Relaxed point defects in ZnAgGaTe3 (C222)

Each is one defect in a periodic cell, named by the atoms that it adds and removes. Nearby atoms may have rearranged, and its site needn't be the most stable one. Unless it was free, the lattice is the bulk crystal's, which may come from another functional.

Ga in place of one Zn atom (Ag20Ga21Te60Zn19, charge +1), relaxed in r2SCAN+rVV10:
120
Lattice="9.1214 3.0802 12.5835 -9.1214 3.0802 12.5835 0 -12.3207 12.5835" pbc="T T T"
Ga 0.001 -0.002 0.004
Te 1.472 -1.509 4.709
Zn 0.002 0.002 6.302
Te 1.479 -4.649 7.876
Te -1.487 -1.504 7.867
Te 1.484 1.512 7.875
Te -4.568 1.538 7.986
Zn -0.006 -3.075 9.434
Ga -2.982 0.007 9.445
Ga 2.982 -0.017 9.43
Te -4.563 -1.527 10.9
Te 4.541 1.533 10.911
Te 1.487 -7.655 11.008
Te -1.482 -4.642 11.006
Te 1.479 -1.516 11.002
Te -1.473 1.51 11.008
Zn 0.005 -6.141 12.585
Ag -3.072 -3.073 12.584
Ag 3.066 -3.071 12.592
Ag -6.042 -0.01 12.611
Zn 0.007 -0.001 12.584
Ag 6.051 -0.008 12.57
Ag 3.046 3.08 12.587
Te 1.492 -10.808 14.164
Te -1.48 -7.654 14.157
Te 1.488 -4.644 14.17
Te -1.472 -1.513 14.159
Te 1.48 1.51 14.168
Te 7.634 1.57 14.168
Te -4.557 -4.624 14.262
Te 4.574 -1.532 14.275
Te -4.536 1.537 14.262
Zn -0.035 -9.208 15.741
Ga -2.996 -6.151 15.74
Ga 3.001 -6.153 15.73
Ga -6.111 -3.086 15.737
Zn 0.005 -3.076 15.735
Ga 6.134 -3.089 15.731
Zn -9.087 -0.035 15.743
Ga -2.974 -0.013 15.737
Ga 2.989 0.001 15.729
Zn 0.001 3.08 15.733
Ga -6.097 3.035 15.75
Ga 6.098 3.128 15.752
Te -4.56 -7.697 17.201
Te 4.565 -4.618 17.201
Te -4.554 -1.538 17.199
Te 4.57 1.539 17.189
Te -1.473 -10.81 17.298
Te 1.497 -7.678 17.288
Te -1.471 -4.654 17.298
Te 7.633 -1.567 17.298
Te 1.492 -1.509 17.301
Te -1.474 1.506 17.3
Ag -3.071 -9.238 18.885
Ag 3.067 -9.238 18.885
Ag -6.06 -6.152 18.881
Zn 0.012 -6.163 18.873
Ag 6.05 -6.162 18.882
Zn -9.117 -3.08 18.876
Ag -3.057 -3.08 18.875
Ag 3.066 -3.081 18.88
Ag -6.061 -0.004 18.876
Zn 0.013 0.003 18.879
Ag 6.05 0.002 18.877
Ag -3.07 3.078 18.869
Ag 3.069 3.083 18.878
Te -1.474 -7.666 20.451
Te 1.492 -4.656 20.454
Te 7.634 -4.59 20.457
Te -1.467 -1.51 20.452
Te 1.499 1.515 20.465
Te -1.466 4.646 20.457
Te 4.576 -7.702 20.571
Te -4.552 -4.62 20.555
Te 4.566 -1.543 20.554
Te -4.557 1.537 20.552
Ga 6.103 -9.293 22.008
Ga -6.099 -9.19 22.007
Zn -0.001 -9.24 22.022
Ga 2.993 -6.165 22.027
Zn -9.089 -6.124 22.012
Ga -2.973 -6.146 22.017
Ga -6.113 -3.072 22.014
Zn 0.009 -3.085 22.02
Ga 6.132 -3.071 22.026
Ga -2.992 -0.01 22.013
Ga 3.004 -0.008 22.026
Zn -0.025 3.047 22.018
Te -4.539 -7.691 23.493
Te 4.574 -4.628 23.481
Te -4.558 -1.534 23.492
Te 1.481 -7.673 23.584
Te 7.632 -7.73 23.59
Te -1.471 -4.647 23.594
Te 1.495 -1.519 23.584
Te -1.479 1.494 23.597
Te 1.5 4.648 23.596
Ag -3.049 -9.237 25.169
Ag -6.051 -6.15 25.152
Zn 0.01 -6.159 25.167
Ag 6.047 -6.155 25.186
Ag -3.071 -3.086 25.171
Ag 3.069 -3.09 25.168
Zn 0.01 -0.019 25.167
Te -1.467 -7.668 26.746
Te -1.479 -1.515 26.745
Te 1.487 1.497 26.744
Te 4.541 -7.695 26.846
Te 1.478 -4.643 26.751
Te -4.562 -4.632 26.856
Ga -2.978 -6.164 28.309
Ga 2.981 -6.144 28.323
Zn -0.004 -3.081 28.319
Te -4.567 -7.693 29.771
Te 1.487 -7.671 29.88
Te -1.485 -4.652 29.885
Te 1.483 -1.507 29.876
Zn 0.003 -6.16 31.451
Te 1.471 -4.645 33.044

One Ag vacancy (Ag19Ga20Te60Zn20, charge -1), relaxed in r2SCAN+rVV10:
119
Lattice="9.1214 3.0802 12.5835 -9.1214 3.0802 12.5835 0 -12.3207 12.5835" pbc="T T T"
Te 1.508 -1.504 4.69
Zn 0.015 -0.004 6.289
Te 1.486 -4.65 7.876
Te -1.487 -1.483 7.886
Te 1.451 1.519 7.904
Te -4.574 1.53 7.976
Zn -0.006 -3.067 9.433
Ga 2.986 -0.002 9.434
Ga -2.959 0.065 9.489
Te -4.565 -1.512 10.911
Te 4.556 1.542 10.904
Te 1.521 -7.702 11.016
Te -1.476 -4.662 11.002
Te 1.457 -1.485 11.006
Te -1.65 1.635 11.151
Zn -0.067 0.06 12.529
Zn 0.019 -6.173 12.578
Ag -3.068 -3.071 12.575
Ag 3.037 -3.067 12.575
Ag 6.049 0.001 12.587
Zn -9.096 3.079 12.582
Ag -5.96 0.096 12.681
Te -4.362 1.745 14.128
Te 1.512 -10.808 14.153
Te -1.472 -7.677 14.16
Te 1.48 -4.651 14.168
Te -1.483 -1.495 14.156
Te 1.458 1.51 14.16
Te 7.645 1.575 14.16
Te -4.56 -4.627 14.256
Te 4.552 -1.54 14.264
Zn 0.016 -9.263 15.722
Ga -2.991 -6.163 15.728
Ga 3.002 -6.18 15.714
Ga -6.119 -3.072 15.728
Zn -0.013 -3.063 15.72
Ga 6.124 -3.076 15.733
Zn -9.11 0.004 15.729
Ga 2.976 0.01 15.721
Ga -3.04 0.063 15.659
Ga -6.058 3.034 15.671
Zn -0.084 3.137 15.652
Ga 6.128 3.081 15.733
Te -4.558 -7.705 17.199
Te 4.556 -4.624 17.19
Te -4.546 -1.52 17.167
Te 4.554 1.541 17.195
Te -1.482 -10.81 17.301
Te 1.476 -7.668 17.294
Te -1.483 -4.649 17.295
Te 7.639 -1.563 17.3
Te 1.482 -1.51 17.296
Te -1.483 1.509 17.273
Ag 3.04 -9.251 18.888
Ag -3.068 -9.241 18.898
Ag -6.054 -6.155 18.884
Zn -0.01 -6.167 18.884
Ag 6.052 -6.174 18.862
Zn -9.118 -3.08 18.876
Ag -3.079 -3.077 18.875
Ag 3.054 -3.083 18.875
Ag -6.055 -0.004 18.869
Zn -0.008 0.008 18.868
Ag 6.053 0.013 18.889
Ag -3.065 3.084 18.855
Ag 3.038 3.092 18.865
Te 7.64 -4.598 20.449
Te -1.477 4.65 20.45
Te -1.482 -7.668 20.477
Te 1.481 -4.65 20.456
Te -1.478 -1.51 20.457
Te 1.477 1.508 20.458
Te 4.555 -7.7 20.556
Te -4.544 -4.638 20.581
Te 4.557 -1.539 20.556
Te -4.554 1.544 20.551
Ga 6.128 -9.243 22.017
Zn -9.111 -6.163 22.021
Ga 2.974 -6.173 22.032
Ga -6.119 -3.089 22.021
Zn -0.011 -3.096 22.035
Ga 6.123 -3.085 22.018
Ga -2.99 0.002 22.026
Ga 3.004 0.014 22.035
Zn 0.02 3.105 22.032
Zn -0.084 -9.3 22.1
Ga -6.057 -9.194 22.077
Ga -3.037 -6.219 22.091
Te 4.55 -4.621 23.487
Te -4.563 -1.535 23.495
Te -4.363 -7.903 23.618
Te 1.457 -7.671 23.591
Te 7.643 -7.736 23.587
Te -1.484 -4.664 23.597
Te 1.484 -1.511 23.585
Te -1.473 1.517 23.59
Te 1.516 4.649 23.597
Ag -5.963 -6.259 25.073
Ag 3.041 -9.239 25.168
Zn -0.068 -6.22 25.223
Ag 6.05 -6.161 25.162
Ag -3.07 -3.087 25.179
Ag 3.04 -3.094 25.181
Zn 0.019 0.012 25.172
Te -1.647 -7.794 26.601
Te 1.456 -4.675 26.745
Te -1.473 -1.499 26.748
Te 1.52 1.541 26.732
Te 4.557 -7.702 26.847
Te -4.564 -4.65 26.838
Ga -2.957 -6.225 28.263
Ga 2.984 -6.16 28.316
Zn -0.006 -3.093 28.32
Te -4.573 -7.692 29.774
Te 1.451 -7.679 29.847
Te -1.487 -4.677 29.866
Te 1.487 -1.509 29.874
Zn 0.016 -6.156 31.461
Te 1.508 -4.655 33.06

Zn in place of one Ga atom (Ag20Ga19Te60Zn21, charge -1), relaxed in r2SCAN+rVV10:
120
Lattice="9.1214 3.0802 12.5835 -9.1214 3.0802 12.5835 0 -12.3207 12.5835" pbc="T T T"
Zn 0.014 -3.048 3.182
Te 1.481 -1.505 4.708
Zn 0.003 -6.154 6.291
Zn 0.01 -0.037 6.274
Te 1.489 -4.648 7.873
Te -1.488 -1.509 7.876
Te 1.481 1.504 7.859
Te -4.562 1.536 7.978
Zn -0.003 -9.236 9.436
Zn -0.003 -3.085 9.435
Ga -2.996 -0.01 9.442
Ga 2.999 -0.004 9.415
Te -4.577 -1.544 10.899
Te 4.56 1.54 10.892
Te 1.489 -7.672 10.998
Te -1.484 -4.655 11.008
Te 1.489 -1.512 10.994
Te -1.48 1.506 10.996
Zn 0.014 -12.278 12.597
Zn 0.004 -6.168 12.583
Ag -3.076 -3.079 12.584
Ag 3.063 -3.085 12.586
Ag -6.048 -0.002 12.594
Zn -0.002 -0.007 12.577
Ag 6.056 0.007 12.585
Ag -3.075 3.054 12.594
Ag 3.057 3.078 12.578
Te 1.481 -10.811 14.165
Te -1.485 -7.661 14.169
Te 1.486 -4.66 14.166
Te -1.469 -1.522 14.16
Te 1.477 1.507 14.164
Te 7.644 1.572 14.154
Te -4.575 -4.615 14.265
Te 4.567 -1.544 14.264
Te -4.57 1.541 14.273
Zn 0.015 -9.269 15.698
Ga -2.997 -6.153 15.72
Ga 2.996 -6.185 15.725
Ga -6.13 -3.058 15.732
Zn -0.001 -3.087 15.722
Ga 6.128 -3.087 15.737
Ga -3.015 0.02 15.676
Ga 2.994 -0.003 15.726
Zn -6.135 3.088 15.731
Zn -0.023 3.078 15.724
Ga 6.145 3.081 15.726
Te -4.562 -7.697 17.19
Te 4.551 -4.627 17.19
Te -4.552 -1.531 17.189
Te 4.561 1.543 17.189
Te -1.483 -10.811 17.302
Te 1.474 -7.68 17.291
Te -1.483 -4.653 17.294
Te 7.633 -1.578 17.291
Te 1.478 -1.512 17.289
Te -1.489 1.494 17.29
Ag 3.075 -9.253 18.865
Ag -3.07 -9.245 18.874
Ag -6.06 -6.157 18.876
Zn 0.003 -6.168 18.867
Ag 6.045 -6.166 18.875
Ag -3.074 -3.077 18.868
Ag 3.05 -3.09 18.873
Ag -6.076 0.007 18.865
Zn -0.007 0.001 18.871
Ag 6.048 -0.005 18.875
Ag -3.059 3.095 18.867
Ag 3.054 3.078 18.879
Te 7.637 -4.587 20.447
Te -1.479 -7.671 20.452
Te 1.473 -4.657 20.461
Te -1.483 -1.51 20.454
Te -4.55 1.535 20.541
Te 1.47 1.51 20.462
Te -1.472 4.65 20.462
Te 4.545 -7.703 20.555
Te -4.556 -4.62 20.559
Te 4.553 -1.553 20.552
Zn 0.002 -9.258 22.008
Ga -6.124 -9.24 22.039
Ga 6.127 -9.234 22.012
Ga -2.998 -6.169 22.024
Ga 2.992 -6.164 22.022
Ga -6.133 -3.081 22.019
Zn -0.009 -3.083 22.022
Ga 6.128 -3.082 22.021
Ga -2.997 0.005 22.018
Ga 2.991 -0.003 22.016
Zn 0.005 3.093 22.038
Te -4.554 -7.698 23.499
Te 4.552 -4.613 23.488
Te -4.557 -1.544 23.483
Te 1.472 -7.674 23.577
Te 7.632 -7.733 23.577
Te -1.488 -4.653 23.586
Te 1.473 -1.508 23.581
Te -1.481 1.507 23.588
Te 1.484 4.656 23.601
Ag -6.076 -6.164 25.176
Zn -0.009 -6.166 25.166
Ag 6.052 -6.155 25.167
Ag -3.075 -3.086 25.176
Ag 3.047 -3.079 25.171
Zn 0 0.004 25.174
Te -1.489 -7.66 26.744
Te -1.483 -1.511 26.746
Te 4.56 -7.705 26.846
Te 1.473 -4.656 26.75
Te 1.467 1.516 26.751
Te -4.549 -4.633 26.855
Ga 2.991 -6.164 28.312
Zn -0.002 -3.078 28.318
Ga -3.011 -6.186 28.362
Te -4.558 -7.706 29.775
Te 1.472 -7.673 29.872
Te -1.471 -4.643 29.878
Te 1.484 -1.504 29.874
Zn -0.001 -6.155 31.462
Te 1.487 -4.651 33.046
